Relaxed structures from a DFT study of Co at the Σ3 (112)[1-10] symmetric tilt grain boundary in fcc Cu

They can include metastable forms and reference structures, such as a clean host or a free molecule. Learned potentials proposed many of the starting structures, and made any amorphous part.

A slab (CoCu231, net moment 1.8 μB), relaxed in r2SCAN with the first 20 atoms held:
232
Lattice="5.0567 6.1932 0 -5.0567 6.1932 0 0 0 54.39" pbc="T T F"
Cu -2.526 3.67 26.237
Cu 0.003 3.67 26.237
Cu 2.531 3.67 26.237
Cu 0.003 9.863 26.237
Cu -3.79 5.796 26.675
Cu -1.262 5.796 26.675
Cu 1.267 5.796 26.675
Cu 3.795 5.796 26.675
Cu -1.262 1.969 27.656
Cu 1.267 1.969 27.656
Cu -1.262 8.162 27.656
Cu 1.267 8.162 27.656
Cu 0.003 0.103 28.703
Cu -1.262 4.193 28.675
Cu 1.267 4.193 28.675
Cu -2.526 6.297 28.703
Cu 0.003 6.297 28.703
Cu 2.531 6.297 28.703
Cu -1.262 10.386 28.675
Cu 1.267 10.386 28.675
Cu -1.276 3.771 6.467
Cu 1.25 3.774 6.463
Cu -1.274 9.968 6.463
Cu 1.252 9.964 6.467
Cu -2.541 5.795 7.1
Cu -0.012 5.8 7.093
Cu 2.516 5.801 7.093
Cu -0.014 11.993 7.093
Cu 1.249 1.649 7.75
Cu -1.278 1.65 7.749
Cu -1.277 7.843 7.75
Cu 1.25 7.844 7.749
Cu 2.516 3.707 8.545
Cu -2.541 3.699 8.551
Cu -0.01 3.7 8.55
Cu -0.016 9.893 8.55
Cu -3.807 5.799 9.263
Cu -1.275 5.8 9.263
Cu 1.252 5.805 9.263
Cu 3.779 5.805 9.263
Cu -0.014 1.667 9.984
Co -2.542 7.859 9.974
Cu -0.011 7.86 9.984
Cu 2.516 7.86 9.983
Cu -1.276 3.736 10.722
Cu 1.252 3.738 10.721
Cu -1.275 9.932 10.721
Cu 1.254 9.929 10.722
Cu -2.538 5.8 11.453
Cu -0.012 5.803 11.451
Cu 2.518 5.802 11.452
Cu -0.008 11.996 11.451
Cu -1.275 1.67 12.178
Cu 1.256 1.671 12.177
Cu -1.274 7.864 12.177
Cu 1.256 7.864 12.178
Cu -2.538 3.733 12.912
Cu -0.01 3.735 12.911
Cu 2.519 3.734 12.909
Cu -0.009 9.928 12.911
Cu -3.802 5.798 13.644
Cu -1.273 5.798 13.644
Cu 1.255 5.799 13.643
Cu 3.784 5.798 13.643
Cu -0.008 1.669 14.371
Cu -2.536 7.862 14.371
Cu -0.007 7.862 14.371
Cu 2.521 7.861 14.371
Cu -1.271 3.731 15.101
Cu 1.258 3.731 15.1
Cu -1.271 9.924 15.1
Cu 1.258 9.924 15.101
Cu -2.534 5.794 15.832
Cu -0.006 5.794 15.832
Cu 2.522 5.793 15.832
Cu -0.006 11.987 15.832
Cu -1.27 1.664 16.56
Cu 1.259 1.665 16.559
Cu -1.269 7.858 16.559
Cu 1.259 7.857 16.56
Cu -2.533 3.727 17.295
Cu -0.005 3.727 17.295
Cu 2.523 3.727 17.296
Cu -0.005 9.92 17.295
Cu -3.796 5.789 18.022
Cu -1.268 5.789 18.022
Cu 1.26 5.788 18.022
Cu 3.789 5.788 18.022
Cu -0.003 1.66 18.745
Cu -2.531 7.853 18.745
Cu -0.003 7.854 18.745
Cu 2.526 7.854 18.746
Cu -1.266 3.723 19.494
Cu 1.262 3.723 19.494
Cu -1.266 9.916 19.494
Cu 1.262 9.916 19.494
Cu -2.53 5.784 20.21
Cu -0.002 5.784 20.21
Cu 2.527 5.784 20.21
Cu -0.002 11.977 20.21
Cu -1.265 1.656 20.928
Cu 1.263 1.656 20.928
Cu -1.265 7.85 20.928
Cu 1.263 7.85 20.928
Cu -2.529 3.717 21.701
Cu 0 3.718 21.701
Cu 2.528 3.718 21.701
Cu 0 9.911 21.701
Cu -3.792 5.775 22.391
Cu -1.263 5.775 22.391
Cu 1.265 5.775 22.391
Cu 3.793 5.775 22.391
Cu 0.001 1.653 23.104
Cu -2.527 7.846 23.104
Cu 0.001 7.846 23.104
Cu 2.53 7.846 23.104
Cu -1.262 3.712 23.931
Cu 1.266 3.712 23.931
Cu -1.262 9.905 23.931
Cu 1.266 9.905 23.931
Cu -2.526 5.763 24.555
Cu 0.002 5.763 24.555
Cu 2.531 5.763 24.555
Cu 0.002 11.956 24.555
Cu -1.261 1.648 25.266
Cu 1.268 1.648 25.266
Cu -1.261 7.842 25.266
Cu 1.268 7.842 25.265
Cu 0.004 2.363 29.82
Cu -2.525 8.556 29.82
Cu 0.004 8.556 29.82
Cu 2.532 8.556 29.82
Cu -3.789 6.605 30.742
Cu -1.26 6.605 30.742
Cu 1.268 6.605 30.742
Cu 3.797 6.605 30.742
Cu -2.523 4.521 31.043
Cu 0.005 4.521 31.043
Cu 2.533 4.521 31.043
Cu 0.005 10.714 31.043
Cu -1.26 2.55 32.007
Cu 1.269 2.551 32.007
Cu -1.26 8.744 32.007
Cu 1.269 8.744 32.007
Cu 0.004 0.494 32.82
Cu -2.525 6.687 32.82
Cu 0.003 6.687 32.82
Cu 2.532 6.687 32.82
Cu -1.262 4.624 33.361
Cu 1.267 4.624 33.361
Cu -1.262 10.817 33.361
Cu 1.267 10.817 33.361
Cu 0.002 2.586 34.195
Cu -2.526 8.78 34.195
Cu 0.002 8.78 34.195
Cu 2.531 8.78 34.195
Cu -3.791 6.708 34.952
Cu -1.263 6.708 34.951
Cu 1.266 6.708 34.951
Cu 3.794 6.708 34.951
Cu -2.528 4.647 35.605
Cu 0 4.647 35.605
Cu 2.528 4.647 35.605
Cu 0 10.841 35.605
Cu -1.265 2.592 36.382
Cu 1.264 2.592 36.382
Cu -1.265 8.785 36.382
Cu 1.264 8.785 36.382
Cu -0.002 0.524 37.118
Cu -2.53 6.717 37.118
Cu -0.002 6.717 37.118
Cu 2.526 6.717 37.118
Cu -3.796 4.656 37.818
Cu -1.267 4.656 37.818
Cu 1.261 4.657 37.818
Cu 3.79 4.656 37.818
Cu -0.003 2.596 38.568
Cu -2.531 8.789 38.568
Cu -0.003 8.789 38.568
Cu 2.526 8.789 38.568
Cu -3.796 6.724 39.301
Cu -1.268 6.724 39.301
Cu 1.26 6.724 39.301
Cu 3.789 6.724 39.301
Cu -2.534 4.661 40.018
Cu -0.005 4.662 40.018
Cu 2.523 4.661 40.018
Cu -0.005 10.855 40.018
Cu -1.27 2.6 40.754
Cu 1.258 2.6 40.754
Cu -1.27 8.794 40.754
Cu 1.258 8.794 40.754
Cu -0.007 0.534 41.486
Cu -2.535 6.728 41.486
Cu -0.007 6.728 41.486
Cu 2.522 6.728 41.486
Cu -3.8 4.665 42.215
Cu -1.271 4.665 42.215
Cu 1.257 4.665 42.215
Cu 3.785 4.665 42.215
Cu -0.007 2.603 42.943
Cu -2.536 8.796 42.943
Cu -0.007 8.796 42.943
Cu 2.521 8.796 42.943
Cu -3.801 6.732 43.673
Cu -1.273 6.732 43.673
Cu 1.255 6.732 43.673
Cu 3.784 6.732 43.673
Cu -2.538 4.663 44.411
Cu -0.01 4.663 44.411
Cu 2.519 4.663 44.411
Cu -0.01 10.856 44.411
Cu -1.275 2.607 45.129
Cu 1.254 2.607 45.129
Cu -1.275 8.8 45.129
Cu 1.254 8.8 45.129
Cu -0.011 0.506 45.843
Cu -2.539 6.7 45.843
Cu -0.011 6.7 45.843
Cu 2.518 6.7 45.843
Cu -1.275 4.649 46.642
Cu 1.253 4.649 46.642
Cu 3.782 4.648 46.642
Cu 1.253 10.842 46.642
Cu -0.01 2.605 47.297
Cu -2.539 8.798 47.297
Cu -0.01 8.798 47.297
Cu 2.518 8.798 47.297
Cu -3.803 6.772 47.926
Cu -1.274 6.772 47.926
Cu 1.254 6.772 47.926
Cu 3.782 6.772 47.926
